Relaxed surfaces of GaRuO4 (P21/c)

Miller indices refer to the conventional cell with roughly a = 5.5 Å, b = 4.6 Å, c = 5.5 Å, beta = 112.5°. A slab's termination, or an adsorbate's site, needn't be the most stable one. Unless it was free, the lattice is the bulk crystal's, which may come from another functional.

A (11-1) slab with O2H added as an adsorbate (Ga12HO50Ru12, net moment 0.6 μB), relaxed in r2SCAN with the first 24 atoms held:
75
Lattice="7.0921 0 0 -2.0368 10.8709 0 0 0 23.3732" pbc="T T F"
O 0.29 8.213 5.93
O 4.877 2.754 6.004
O 6.06 5.419 6.026
O 1.521 10.832 6.026
O 2.715 8.67 7.014
Ru 0.889 9.487 6.979
O -0.913 10.368 7.002
O 6.004 0.506 7.078
O 2.387 2.236 7.073
O 0.181 3.248 7.104
Ru 5.466 4.071 7.102
O 3.666 4.937 7.087
O 1.45 5.948 7.067
O 4.932 7.675 7.08
Ga 4.206 1.416 7.31
Ru 1.929 4.097 7.294
Ga -0.375 6.78 7.289
Ru 4.45 9.531 7.273
Ga 0.645 1.381 7.397
Ga 3.195 6.802 7.4
O 0.297 8.221 8.44
O 4.834 2.738 8.526
O -0.993 5.418 8.519
O 1.499 10.815 8.459
O 4.498 9.539 9.121
O 0.637 1.367 9.244
O 1.95 4.08 9.162
O 3.172 6.844 9.229
O 5.349 0.762 10.405
O 3.033 1.828 10.401
Ga 4.821 2.71 10.435
Ru 2.556 5.422 10.439
O 0.792 6.214 10.408
O 5.593 7.308 10.401
Ga 0.281 8.139 10.429
Ga 3.82 8.148 10.426
Ru 1.535 10.867 10.421
Ru 0.041 0.02 10.492
Ga 1.257 2.693 10.52
O -0.491 3.575 10.509
O 4.323 4.664 10.485
Ru -0.987 5.444 10.452
O 2.05 9.001 10.48
O -0.234 10.066 10.494
O 4.482 9.482 11.642
O 1.939 4.027 11.663
O 3.15 6.768 11.744
O 0.604 1.294 11.768
O 3.617 0.03 12.385
O 4.775 2.623 12.39
O -0.975 5.5 12.414
O 0.246 8.039 12.417
Ga 1.925 4.054 13.51
Ga 5.442 4.055 13.501
Ga 0.919 9.468 13.51
Ga 4.452 9.479 13.512
Ru 3.186 6.763 13.585
O 0.151 3.21 13.72
O 5.999 0.465 13.836
Ru 0.664 1.331 13.815
O 2.414 2.188 13.799
O 3.675 4.871 13.809
O 2.701 8.66 13.79
O -0.888 10.309 13.803
Ru 4.224 1.359 13.865
O 1.457 5.914 13.887
Ru -0.345 6.797 13.913
O 4.924 7.626 13.869
O 3.519 0.066 14.828
O 4.893 2.614 14.903
O -0.947 5.439 14.87
O 0.248 8.081 14.943
O 0.613 1.461 15.729
O 1.018 2.704 16.238
H 0.175 3.193 16.253
